Relaxed structures from a DFT study of an O vacancy near the interface of HfO2/SiO2 on Si(110)

They can include metastable forms and reference structures, such as a clean host or a free molecule. Learned potentials proposed many of the starting structures, and made any amorphous part.

A reaction's end (H6Hf34O129Si122), relaxed in r2SCAN:
291
Lattice="10.8885 0 0 0 11.549 0 -0.6497 0.8591 35.8661" pbc="T T T"
Si 2.376 5.819 0.173
Si 7.999 5.962 0.244
Si 2.527 9.833 0.249
Si 6.735 3.923 0.33
Si 1.162 7.878 0.322
Si 6.676 7.928 0.252
Si 7.87 9.991 0.325
Si 2.559 2.094 0.444
Si 6.465 0.332 0.51
Si 8.069 2.005 0.512
Si 1.079 3.901 0.517
Si 1.203 0.185 0.561
Si 3.894 5.915 2.083
Si 9.307 5.93 2.25
Si 5.273 7.859 2.18
Si 3.856 9.753 2.226
Si 5.324 4.021 2.258
Si 10.694 7.869 2.279
Si 9.294 9.803 2.26
Si 5.147 0.159 2.39
Si 9.402 2.049 2.412
Si 3.896 2.133 2.361
Si 10.665 4.004 2.428
Si 10.732 0.121 2.451
Si 2.553 5.931 4.114
Si 6.601 0.131 4.236
Si 6.622 4.015 4.217
Si 7.973 5.938 4.19
Si 1.15 7.836 4.21
Si 6.581 7.836 4.16
Si 2.53 9.739 4.199
Si 7.956 9.753 4.204
Si 1.207 0.13 4.311
Si 2.506 2.102 4.259
Si 7.948 2.064 4.252
Si 1.168 4.032 4.298
Si 5.243 3.998 6.126
Si 3.875 5.917 6.095
Si 9.315 5.924 6.128
Si 5.241 7.83 6.099
Si 10.697 7.83 6.15
Si 9.315 9.747 6.145
Si 3.893 9.751 6.131
Si 5.238 11.685 6.145
Si 3.888 2.072 6.158
Si 9.323 2.066 6.176
Si 10.681 4.004 6.214
Si 10.677 11.678 6.169
Si 7.938 5.913 8.032
Si 6.562 7.824 8.039
Si 1.171 11.669 8.05
Si 2.521 2.054 8.081
Si 7.953 2.061 8.103
Si 1.165 3.983 8.139
Si 6.585 3.979 8.057
Si 2.536 5.895 8.067
Si 1.183 7.831 8.065
Si 7.933 9.741 8.072
Si 2.535 9.754 8.07
Si 6.583 11.681 8.069
Si 9.351 5.926 9.901
Si 10.651 11.656 9.905
Si 3.833 2.042 10.039
Si 9.366 2.056 10.006
Si 5.237 3.934 9.993
Si 3.866 5.854 10.037
Si 5.185 7.815 9.959
Si 10.702 7.838 9.971
Si 3.842 9.749 10.049
Si 9.306 9.735 9.991
Si 5.226 11.664 9.993
Si 10.681 4.009 10.072
Si 6.78 3.913 11.78
Si 7.963 5.902 11.751
Si 6.6 7.807 11.814
Si 1.056 11.663 11.814
Si 2.321 2.093 11.891
Si 1.166 7.77 11.9
Si 6.664 11.675 11.851
Si 8.081 1.977 11.971
Si 2.511 5.87 12.003
Si 8.002 9.701 11.968
Si 2.434 9.764 11.989
Si 0.989 4.003 12.13
Si 5.341 4.05 13.536
Si 5.133 0.379 13.571
Si 3.811 2.286 13.623
Si 5.282 7.994 13.735
Si 9.113 5.808 13.752
Si 4.03 5.948 13.835
Si -0.191 7.504 13.782
Si 3.996 9.922 13.759
Si -0.201 11.547 13.769
Si 9.464 9.504 13.885
Si 9.194 1.805 14.104
Si 10.399 3.889 14.137
H 5.82 0.564 14.85
O 1.088 11.596 14.832
H 8.142 6.05 14.858
O 6.272 8.39 14.989
O 3.299 2.691 15.173
O 5.628 3.896 15.201
O 0.683 7.134 15.185
O 3.477 5.386 15.317
O 8.719 9.26 15.345
O 8.171 1.51 15.388
O 3.727 9.968 15.391
H 0.935 9.452 15.512
O 0.192 4.178 15.636
Si 4.111 3.956 15.872
Si 7.221 9.245 15.97
O 6.864 10.817 16.163
Si 1.06 8.233 16.308
Si 0.93 11.468 16.439
Si 7.576 0.648 16.647
H -0.273 10.726 16.79
O 2.564 8.237 16.935
Si 3.278 9.717 16.897
O 0.767 1.421 16.968
Si -0.136 4.551 17.162
O 2.192 10.863 17.247
O 9.403 5.446 17.316
O 7.101 8.513 17.384
O 6.479 1.466 17.542
O 4.087 3.878 17.465
O 0.028 8.314 17.547
O 8.779 11.82 17.663
O 1.065 5.359 17.907
O 4.409 9.84 18.047
O 10.444 3.267 18.097
Si 0.563 2.058 18.412
Si 8.687 5.855 18.688
O 7.094 5.978 18.667
Si 6.533 1.876 19.12
O 1.987 2.456 19.085
O 9.073 7.439 19.062
Si -0.327 8.153 19.103
Hf 6.894 8.017 19.236
O 7.32 3.253 19.314
Hf 3.695 3.785 19.391
Si 1.301 5.667 19.512
Hf 9.189 11.245 19.488
O -0.013 1.07 19.602
Si 4.24 9.511 19.641
O 4.812 7.946 19.721
O 5.043 2.112 19.801
O 2.885 5.648 19.762
O 0.693 7.145 19.835
O 7.806 9.714 19.844
O 10.44 9.55 19.914
O 7.319 0.713 19.983
O 9.034 5.096 20.08
O 2.768 9.825 20.176
O 0.616 4.546 20.444
O 5.066 4.86 20.547
O 5.315 10.219 20.616
Hf 7.048 4.625 20.721
O 6.763 6.788 21.035
Hf 1.682 1.516 21.093
O 3.057 3.022 21.196
Hf 4.554 6.703 21.466
O 9.089 11.373 21.524
Hf 6.965 10.832 21.56
O 3.235 0.523 21.802
Hf 10.149 4.756 21.909
Hf 4.656 2.153 22.009
O 0.766 11.247 21.994
O 6.452 3.113 22.055
O 9.607 7.483 22.07
O 3.138 8.016 22.063
Hf 10.044 9.483 22.191
Hf 2.526 10.044 22.172
O 8.128 5.086 22.539
O 7.836 9.256 22.53
O 5.715 12.033 22.626
O 9.514 2.941 22.652
O 1.073 2.199 22.847
O 3.439 5.626 22.824
Hf 7.798 7.188 22.82
O 0.57 5.602 23.014
O 0.978 8.828 22.954
O 5.664 7.455 23.126
Hf 10.185 0.93 23.228
Hf 1.828 7.031 23.481
Hf 7.65 2.981 23.736
O 3.803 2.93 23.759
O 3.849 10.069 23.77
O 8.299 1.058 23.899
O 9.802 10.518 23.863
O 6.023 4.745 24.441
Hf 4.054 4.865 24.552
Hf 4.928 8.538 24.646
O 6.359 10.158 24.636
Hf 5.05 11.716 24.591
O 6.099 1.933 24.777
Hf 1.961 2.318 24.764
O 8.381 6.823 24.768
O 3.374 7.183 24.863
O 0.239 1.153 25.016
O 3.2 0.791 25.274
O 2.111 4.305 25.29
O 0.721 6.847 25.384
Hf 8.343 10.561 25.422
O 8.011 3.577 25.643
Hf 7.196 5.5 26.011
O 5.902 7.124 26.017
O 9.843 9.299 26.028
Hf 9.847 7.406 26.142
O 8.903 12.06 26.5
O 4.566 9.286 26.626
Hf 6.498 2.388 26.729
O 3.921 5.452 26.66
O 5.373 11.845 26.652
Hf 1.779 5.702 26.824
O 1.643 2.059 26.895
O 7.438 9.788 27.06
Hf -0.061 12.076 27.054
O 4.441 2.592 27.174
O 8.623 6.18 27.335
Hf 3.312 0.812 27.42
O 6.26 4.325 27.382
O 1.778 10.863 27.395
Hf 4.496 7.375 27.476
O 0.176 4.679 27.579
O 2.485 7.579 27.626
Hf 5.817 10.223 27.94
O -0.08 7.428 28
Hf 1.151 9.067 28.273
Hf 4.437 4.2 28.415
O -0.388 1.76 28.493
O 6.836 1.764 28.544
O 2.495 4.569 28.483
O -0.485 10.459 28.482
Hf 1.073 3.056 28.708
Hf 9.798 5.684 28.98
O 4.926 6.081 29.037
O 5.41 8.526 28.961
O 4.354 11.457 29.019
O 2.667 1.836 29.27
O 8.019 11.335 29.575
O 8.275 4.641 29.737
Si 9.471 10.641 29.803
Si 7.323 1.206 29.963
O 0.213 4.34 30.14
O 1.736 8.985 30.093
O 4.706 3.304 30.303
O 9.087 9.181 30.281
Hf 4.128 1.148 30.606
O 8.375 2.206 30.648
O 9.775 6.776 30.634
Hf 5.364 7.215 30.656
O 6.058 0.935 30.925
O -0.527 11.454 30.872
Si 8.187 3.76 31.082
O 7.232 7.474 31.092
Si 8.781 7.903 31.197
O 3.993 8.4 31.379
Si 2.398 8.48 31.501
O 0.408 2.293 31.632
Si 0.061 3.884 31.707
Si 5.196 4.042 31.712
O 4.817 5.587 31.721
O 6.796 3.908 31.886
O 1.803 7.024 31.896
Si -0.249 0.876 32.117
O 9.403 4.101 32.123
O 3.288 11.761 32.119
O 1.119 4.637 32.667
O 9.034 8.365 32.728
O 1.994 9.488 32.687
O 4.422 3.067 32.788
O 9.259 1.091 32.926
Si 2.27 11.015 33.136
O 0.842 11.761 33.092
Si 1.29 6.182 33.167
O -0.183 6.611 33.648
Si 9.577 7.673 34.062
Si 4.333 3.016 34.421
Si 8.933 1.113 34.499
O 2.269 6.393 34.465
O 2.733 10.941 34.702
O 8.395 6.88 34.835
O 8.113 2.454 34.915
O 2.787 3.02 34.899
O 5.089 4.369 34.928
H 5.115 8.761 34.933
O 8.146 11.29 34.884
O 5.014 1.648 34.979
O 10.241 8.813 35.001
O -0.54 1.206 35.233
H -0.521 4.593 35.246

A reaction's end (H6Hf34O129Si122), relaxed in r2SCAN:
291
Lattice="10.8885 0 0 0 11.549 0 -0.6497 0.8591 35.8661" pbc="T T T"
Si 2.394 5.845 0.163
Si 6.699 7.962 0.246
Si 2.54 9.857 0.244
Si 6.751 3.951 0.331
Si 8.013 5.989 0.256
Si 1.175 7.903 0.312
Si 7.894 10.024 0.322
Si 2.576 2.126 0.449
Si 6.487 0.364 0.51
Si 8.091 2.038 0.505
Si 1.096 3.932 0.518
Si 1.223 0.217 0.552
Si 3.916 5.952 2.073
Si 5.295 7.898 2.172
Si 3.877 9.791 2.22
Si 5.346 4.058 2.26
Si 9.325 5.968 2.258
Si 10.714 7.905 2.274
Si 9.319 9.842 2.253
Si 5.17 0.197 2.389
Si 10.756 0.16 2.445
Si 9.424 2.087 2.407
Si 3.92 2.171 2.36
Si 10.684 4.044 2.427
Si 2.58 5.975 4.105
Si 6.627 0.175 4.233
Si 6.649 4.061 4.218
Si 7.997 5.985 4.198
Si 1.177 7.881 4.202
Si 6.605 7.882 4.151
Si 2.556 9.784 4.196
Si 7.983 9.798 4.194
Si 1.235 0.176 4.303
Si 2.532 2.148 4.256
Si 7.974 2.107 4.25
Si 1.193 4.078 4.291
Si 5.267 0.189 6.143
Si 3.921 2.126 6.15
Si 5.275 4.052 6.129
Si 3.901 5.968 6.087
Si 9.345 5.979 6.133
Si 5.268 7.881 6.089
Si 10.728 7.884 6.144
Si 3.921 9.803 6.129
Si 9.347 9.801 6.128
Si 10.712 0.183 6.165
Si 9.354 2.118 6.174
Si 10.707 4.057 6.205
Si 7.975 5.975 8.043
Si 6.594 7.881 8.025
Si 7.963 9.8 8.046
Si 1.211 11.734 8.045
Si 6.617 0.194 8.066
Si 2.56 2.122 8.07
Si 7.989 2.118 8.105
Si 1.193 4.038 8.124
Si 6.626 4.04 8.06
Si 2.562 5.952 8.058
Si 1.214 7.894 8.059
Si 2.571 9.814 8.073
Si 9.404 5.985 9.907
Si 5.221 7.872 9.945
Si 10.693 11.721 9.899
Si 3.875 2.131 10.025
Si 9.387 2.109 10.023
Si 5.299 4.02 10.007
Si 3.899 5.916 10.022
Si -0.149 7.908 9.97
Si 3.891 9.822 10.047
Si 9.34 9.809 9.954
Si 5.248 11.749 9.981
Si -0.176 4.058 10.055
Si 6.841 4.024 11.818
Si 8.095 5.992 11.813
Si 6.683 7.848 11.761
Si 1.093 11.729 11.813
Si 2.355 2.156 11.863
Si 1.249 7.856 11.87
Si 7.973 9.813 11.877
Si 6.632 11.773 11.867
Si 8.084 2.055 11.992
Si 2.537 5.923 11.983
Si 2.505 9.84 11.997
Si 1.015 4.057 12.105
Si 5.358 4.079 13.545
Si 5.121 0.416 13.638
Si 3.811 2.329 13.621
Si 5.375 7.969 13.663
Si 9.432 9.641 13.727
Si 4.051 5.984 13.806
Si 9.302 6.011 13.821
Si -0.054 7.808 13.779
Si 4.101 9.883 13.764
Si -0.207 11.695 13.75
Si 9.168 1.912 14.142
Si 10.446 3.993 14.122
O 1.087 11.807 14.807
H 5.841 0.68 14.886
H 8.312 6.211 14.917
O 6.328 8.296 14.96
O 3.261 2.782 15.144
O 5.617 3.94 15.217
O 0.832 7.994 15.186
O 8.722 9.209 15.174
O 3.495 5.471 15.306
O 8.172 1.546 15.444
O 3.944 9.582 15.395
O 0.335 4.264 15.58
H 9.821 10.771 15.807
Si 4.09 4.025 15.864
Si 7.274 9.195 15.902
O 6.919 10.776 16.095
Si 1.29 11.24 16.305
H 9.856 11.363 16.251
Si 1.011 8.918 16.512
Si 7.53 0.633 16.656
O 2.836 11.346 16.829
Si 3.539 9.884 16.914
Si -0.01 4.439 17.139
O 2.462 8.687 17.25
O 7.211 8.486 17.334
O 0.512 0.606 17.377
O 9.53 5.322 17.382
O 6.38 1.386 17.543
O 4.035 3.911 17.454
O -0.135 8.531 17.595
O -0.313 3.004 17.808
O 8.666 11.824 17.763
O 1.184 5.183 17.947
O 4.603 9.929 18.138
Si 0.508 1.788 18.45
O 7.124 5.886 18.596
Si 8.716 5.761 18.688
O 1.954 2.23 19.044
Si 6.455 1.783 19.128
O 9.057 7.354 19.078
Si 10.496 8.154 19.13
Hf 6.883 7.925 19.164
O 7.298 3.129 19.325
Hf 3.622 3.725 19.369
Si 1.303 5.635 19.526
Hf 9.073 11.203 19.569
O 0.68 7.122 19.736
O 4.807 7.903 19.661
Si 4.244 9.473 19.678
O -0.187 1.124 19.793
O 4.963 2.074 19.782
O 2.877 5.636 19.845
O 7.689 9.63 19.891
O 7.176 0.603 20.032
O 10.346 9.504 20.018
O 9.008 4.989 20.081
O 2.739 9.805 20.116
O 0.583 4.511 20.427
O 5.038 4.773 20.48
Hf 7.017 4.535 20.7
O 5.192 10.091 20.835
O 6.73 6.703 20.987
Hf 1.617 1.467 21.115
O 2.977 2.989 21.172
Hf 4.504 6.63 21.402
O 8.996 11.306 21.587
Hf 6.885 10.736 21.661
O 3.193 12.039 21.813
Hf 10.119 4.687 21.915
Hf 4.59 2.127 21.995
O 3.104 7.961 22.008
O 0.738 11.202 22.009
O 6.398 3.069 22.055
O 9.578 7.404 22.062
Hf 2.511 9.998 22.136
Hf 10.004 9.415 22.232
O 8.092 5.013 22.521
O 7.834 9.175 22.599
O 5.665 12.034 22.642
O 9.462 2.881 22.665
O 3.428 5.575 22.799
Hf 7.757 7.104 22.798
O 1.022 2.181 22.86
O 0.961 8.773 22.938
O 0.552 5.543 22.999
O 5.633 7.407 23.084
Hf 10.147 0.887 23.244
Hf 1.809 6.98 23.457
O 3.765 2.9 23.745
Hf 7.599 2.928 23.741
O 3.802 10.021 23.76
O 8.258 1 23.931
O 9.805 10.489 23.896
O 6 4.698 24.439
Hf 4.033 4.839 24.542
Hf 4.91 8.496 24.608
O 6.321 10.144 24.586
Hf 4.984 11.691 24.584
O 8.366 6.736 24.745
O 6.058 1.896 24.793
Hf 1.918 2.304 24.764
O 3.362 7.134 24.83
O 0.198 1.147 25.027
O 3.143 0.773 25.269
O 2.09 4.289 25.283
O 0.707 6.819 25.362
Hf 8.304 10.55 25.409
O 7.98 3.533 25.641
Hf 7.174 5.458 26.008
O 5.887 7.092 25.991
O 9.753 9.234 26.019
Hf 9.819 7.352 26.12
O 8.883 12.031 26.51
O 4.541 9.25 26.589
O 5.302 11.817 26.64
Hf 6.468 2.355 26.735
O 3.904 5.426 26.651
Hf 1.757 5.685 26.816
O 1.613 2.053 26.898
O 7.384 9.807 27.049
Hf -0.092 12.069 27.061
O 4.416 2.572 27.179
O 8.596 6.153 27.331
Hf 3.273 0.801 27.419
O 6.245 4.288 27.393
O 1.756 10.844 27.385
Hf 4.479 7.349 27.452
O 0.153 4.663 27.57
O 2.469 7.561 27.604
Hf 5.757 10.208 27.919
O -0.094 7.402 27.983
Hf 1.134 9.045 28.261
Hf 4.413 4.186 28.414
O 6.816 1.68 28.531
O -0.414 1.754 28.502
O 2.473 4.562 28.482
O -0.494 10.447 28.474
Hf 1.051 3.046 28.711
O 5.369 8.509 28.94
Hf 9.782 5.674 28.976
O 4.917 6.065 29.022
O 4.318 11.441 29.018
O 2.648 1.833 29.27
O 8.032 11.305 29.623
O 8.262 4.627 29.73
Si 9.491 10.631 29.816
Si 7.315 1.171 29.967
O 0.203 4.344 30.136
O 1.735 8.973 30.077
O 4.7 3.294 30.302
O 9.155 9.163 30.297
Hf 4.118 1.14 30.597
O 8.354 2.194 30.635
O 9.758 6.748 30.643
Hf 5.357 7.214 30.635
O 6.044 0.914 30.926
O -0.494 11.456 30.868
Si 8.178 3.746 31.075
O 7.224 7.502 31.056
Si 8.781 7.893 31.197
O 3.992 8.4 31.372
Si 2.397 8.481 31.488
O 0.422 2.299 31.619
Si 0.057 3.887 31.702
Si 5.194 4.042 31.706
O 4.819 5.587 31.706
O 6.792 3.902 31.885
O 1.804 7.025 31.885
Si -0.231 0.883 32.112
O 9.397 4.083 32.115
O 3.289 11.76 32.115
O 1.113 4.643 32.664
O 9.008 8.35 32.734
O 1.989 9.492 32.672
O 4.421 3.083 32.794
O 9.275 1.107 32.917
Si 2.274 11.015 33.131
O 0.851 11.772 33.099
Si 1.294 6.188 33.16
O -0.175 6.625 33.645
Si 9.584 7.682 34.066
Si 4.345 3.043 34.425
Si 8.953 1.144 34.491
O 2.277 6.406 34.454
O 2.746 10.94 34.694
O 8.13 2.485 34.906
O 2.8 3.053 34.904
O 5.105 4.396 34.929
O 8.42 6.886 34.858
H 5.141 8.795 34.925
O 8.17 11.321 34.882
O 5.026 1.676 34.985
O -0.634 8.833 34.988
O -0.52 1.25 35.225
H -0.501 4.618 35.247

A reaction's end (H6Hf34O129Si122), relaxed in r2SCAN:
291
Lattice="10.8885 0 0 0 11.549 0 -0.6497 0.8591 35.8661" pbc="T T T"
Si 2.375 5.82 0.171
Si 7.999 5.962 0.245
Si 2.527 9.834 0.248
Si 6.735 3.923 0.33
Si 1.161 7.879 0.321
Si 6.676 7.929 0.251
Si 7.87 9.992 0.323
Si 2.558 2.095 0.442
Si 6.464 0.333 0.508
Si 8.069 2.006 0.51
Si 1.079 3.902 0.515
Si 1.203 0.186 0.56
Si 3.893 5.915 2.082
Si 9.307 5.93 2.25
Si 5.273 7.859 2.179
Si 3.856 9.753 2.225
Si 5.322 4.021 2.257
Si 10.693 7.869 2.278
Si 9.294 9.804 2.258
Si 10.732 0.122 2.45
Si 5.147 0.16 2.388
Si 9.402 2.05 2.41
Si 3.895 2.133 2.36
Si 10.665 4.005 2.427
Si 2.553 5.931 4.113
Si 6.601 0.131 4.234
Si 6.621 4.015 4.216
Si 7.973 5.938 4.19
Si 1.15 7.836 4.209
Si 6.581 7.836 4.159
Si 2.529 9.739 4.198
Si 7.956 9.753 4.203
Si 1.206 0.13 4.31
Si 2.505 2.102 4.259
Si 7.948 2.064 4.25
Si 1.167 4.032 4.297
Si 5.242 3.998 6.125
Si 3.874 5.917 6.094
Si 9.314 5.924 6.128
Si 5.241 7.83 6.098
Si 10.696 7.83 6.149
Si 9.314 9.747 6.144
Si 3.892 9.75 6.13
Si 5.237 11.685 6.144
Si 3.887 2.072 6.157
Si 9.322 2.066 6.175
Si 10.68 4.004 6.213
Si 10.676 11.678 6.168
Si 7.937 5.913 8.031
Si 6.562 7.823 8.038
Si 1.17 11.668 8.049
Si 2.521 2.053 8.08
Si 7.953 2.061 8.102
Si 1.164 3.983 8.138
Si 6.585 3.979 8.056
Si 2.535 5.894 8.066
Si 1.182 7.831 8.064
Si 7.932 9.74 8.07
Si 2.534 9.754 8.069
Si 6.582 11.68 8.068
Si 9.351 5.926 9.901
Si 10.65 11.656 9.904
Si 3.832 2.042 10.038
Si 9.365 2.056 10.005
Si 5.237 3.934 9.992
Si 3.865 5.854 10.036
Si 5.184 7.814 9.958
Si 10.701 7.837 9.971
Si 3.841 9.748 10.047
Si 9.306 9.735 9.99
Si 5.225 11.663 9.991
Si 10.681 4.008 10.071
Si 6.779 3.912 11.779
Si 7.963 5.902 11.75
Si 6.599 7.807 11.813
Si 1.055 11.663 11.813
Si 6.663 11.675 11.849
Si 2.32 2.092 11.89
Si 1.166 7.77 11.9
Si 8.081 1.976 11.97
Si 2.51 5.87 12.002
Si 8.001 9.7 11.967
Si 2.433 9.764 11.988
Si 0.989 4.003 12.129
Si 5.34 4.049 13.535
Si 5.133 0.378 13.569
Si 3.81 2.285 13.621
Si 5.281 7.993 13.734
Si 9.112 5.807 13.751
Si 4.029 5.947 13.834
Si -0.191 7.503 13.782
Si 3.996 9.921 13.758
Si -0.202 11.546 13.768
Si 9.463 9.504 13.884
Si 9.193 1.804 14.103
Si 10.398 3.888 14.137
H 5.822 0.564 14.847
O 1.087 11.594 14.832
H 8.141 6.048 14.858
O 6.271 8.389 14.988
O 3.299 2.69 15.172
O 5.628 3.896 15.2
O 0.683 7.133 15.186
O 3.475 5.385 15.315
O 8.717 9.262 15.344
O 8.169 1.508 15.387
O 3.727 9.968 15.39
H 0.936 9.451 15.512
O 0.192 4.178 15.635
Si 4.111 3.956 15.871
Si 7.22 9.244 15.969
O 6.861 10.816 16.163
Si 1.061 8.232 16.309
Si 0.93 11.466 16.439
Si 7.574 0.647 16.646
H -0.274 10.725 16.791
O 2.566 8.236 16.934
Si 3.278 9.717 16.896
O 0.767 1.42 16.967
Si -0.136 4.55 17.162
O 2.191 10.862 17.246
O 9.403 5.446 17.316
O 7.102 8.512 17.383
O 6.478 1.466 17.541
O 4.087 3.878 17.463
O 0.029 8.314 17.549
O 8.778 11.818 17.662
O 1.065 5.358 17.908
O 4.409 9.84 18.046
O 10.443 3.266 18.096
Si 0.563 2.057 18.41
Si 8.686 5.855 18.687
O 7.093 5.977 18.666
Si 6.533 1.875 19.119
O 1.987 2.455 19.084
O 9.073 7.439 19.061
Si -0.327 8.152 19.104
Hf 6.893 8.016 19.234
O 7.32 3.252 19.314
Hf 3.694 3.785 19.389
Si 1.301 5.665 19.513
Hf 9.187 11.245 19.487
O -0.013 1.069 19.601
Si 4.239 9.511 19.64
O 4.812 7.946 19.72
O 5.042 2.112 19.799
O 2.885 5.649 19.762
O 0.691 7.143 19.836
O 7.804 9.714 19.844
O 10.438 9.549 19.915
O 7.318 0.712 19.982
O 9.034 5.096 20.079
O 2.766 9.824 20.174
O 0.616 4.543 20.445
O 5.065 4.859 20.545
O 5.313 10.22 20.616
Hf 7.048 4.624 20.72
O 6.762 6.787 21.034
Hf 1.68 1.517 21.091
O 3.056 3.023 21.194
Hf 4.552 6.703 21.464
O 9.088 11.372 21.523
Hf 6.964 10.832 21.559
O 3.234 0.524 21.8
Hf 10.149 4.755 21.909
Hf 4.655 2.153 22.007
O 0.765 11.249 21.993
O 6.451 3.113 22.055
O 9.606 7.483 22.07
O 3.138 8.017 22.062
Hf 10.042 9.483 22.191
Hf 2.525 10.044 22.169
O 8.127 5.085 22.538
O 7.834 9.256 22.531
O 5.713 12.034 22.625
O 9.513 2.941 22.652
O 1.071 2.201 22.845
O 3.438 5.626 22.822
Hf 7.796 7.188 22.819
O 0.569 5.602 23.013
O 0.977 8.828 22.951
O 5.663 7.454 23.125
Hf 10.184 0.93 23.227
Hf 1.827 7.032 23.479
Hf 7.649 2.981 23.735
O 3.803 2.93 23.757
O 3.848 10.07 23.768
O 8.297 1.058 23.898
O 9.801 10.518 23.863
O 6.021 4.744 24.44
Hf 4.052 4.864 24.55
Hf 4.925 8.539 24.643
O 6.357 10.158 24.635
Hf 5.048 11.717 24.589
O 6.099 1.933 24.776
Hf 1.959 2.319 24.762
O 8.38 6.822 24.767
O 3.372 7.185 24.862
O 0.238 1.154 25.014
O 3.197 0.792 25.273
O 2.11 4.305 25.288
O 0.719 6.847 25.383
Hf 8.341 10.562 25.421
O 8.009 3.577 25.642
Hf 7.194 5.5 26.011
O 5.901 7.125 26.016
O 9.838 9.298 26.027
Hf 9.844 7.406 26.141
O 8.902 12.061 26.498
O 4.563 9.287 26.623
O 5.368 11.846 26.65
Hf 6.497 2.388 26.728
O 3.92 5.451 26.658
Hf 1.777 5.702 26.822
O 1.641 2.061 26.893
O 7.436 9.793 27.061
Hf -0.063 12.078 27.053
O 4.44 2.592 27.174
O 8.621 6.18 27.335
Hf 3.31 0.813 27.419
O 6.26 4.325 27.383
O 1.777 10.864 27.393
Hf 4.493 7.376 27.473
O 0.174 4.681 27.577
O 2.483 7.579 27.624
Hf 5.813 10.224 27.937
O -0.083 7.43 28
Hf 1.149 9.068 28.272
Hf 4.435 4.201 28.413
O -0.39 1.762 28.492
O 6.838 1.757 28.541
O 2.493 4.57 28.482
O -0.485 10.463 28.48
Hf 1.071 3.057 28.707
Hf 9.796 5.685 28.98
O 4.925 6.082 29.034
O 5.405 8.528 28.959
O 4.351 11.459 29.018
O 2.666 1.837 29.269
O 8.02 11.332 29.583
O 8.274 4.641 29.736
Si 9.475 10.642 29.804
Si 7.324 1.204 29.963
O 0.212 4.342 30.139
O 1.736 8.986 30.091
O 4.705 3.305 30.302
O 9.103 9.18 30.284
Hf 4.127 1.15 30.605
O 8.374 2.206 30.646
O 9.773 6.773 30.636
Hf 5.363 7.218 30.653
O 6.057 0.936 30.924
O -0.521 11.458 30.871
Si 8.186 3.76 31.081
O 7.231 7.483 31.084
Si 8.782 7.904 31.196
O 3.992 8.402 31.378
Si 2.397 8.482 31.499
O 0.41 2.296 31.631
Si 0.06 3.886 31.706
Si 5.196 4.044 31.711
O 4.819 5.589 31.719
O 6.796 3.908 31.885
O 1.803 7.026 31.894
Si -0.246 0.879 32.117
O 9.403 4.101 32.121
O 3.289 11.762 32.119
O 1.119 4.639 32.666
O 9.028 8.364 32.73
O 1.992 9.49 32.685
O 4.421 3.069 32.787
O 9.261 1.092 32.925
Si 2.271 11.016 33.135
O 0.844 11.765 33.093
Si 1.29 6.184 33.165
O -0.183 6.614 33.646
Si 9.575 7.673 34.063
Si 4.332 3.017 34.42
Si 8.932 1.114 34.497
O 2.268 6.395 34.464
O 2.734 10.94 34.702
O 8.396 6.878 34.837
O 8.113 2.455 34.913
O 2.786 3.022 34.898
O 5.089 4.37 34.927
H 5.115 8.761 34.931
O 8.145 11.29 34.881
O 5.013 1.649 34.977
O 10.239 8.814 35.001
O -0.542 1.206 35.233
H -0.521 4.594 35.245
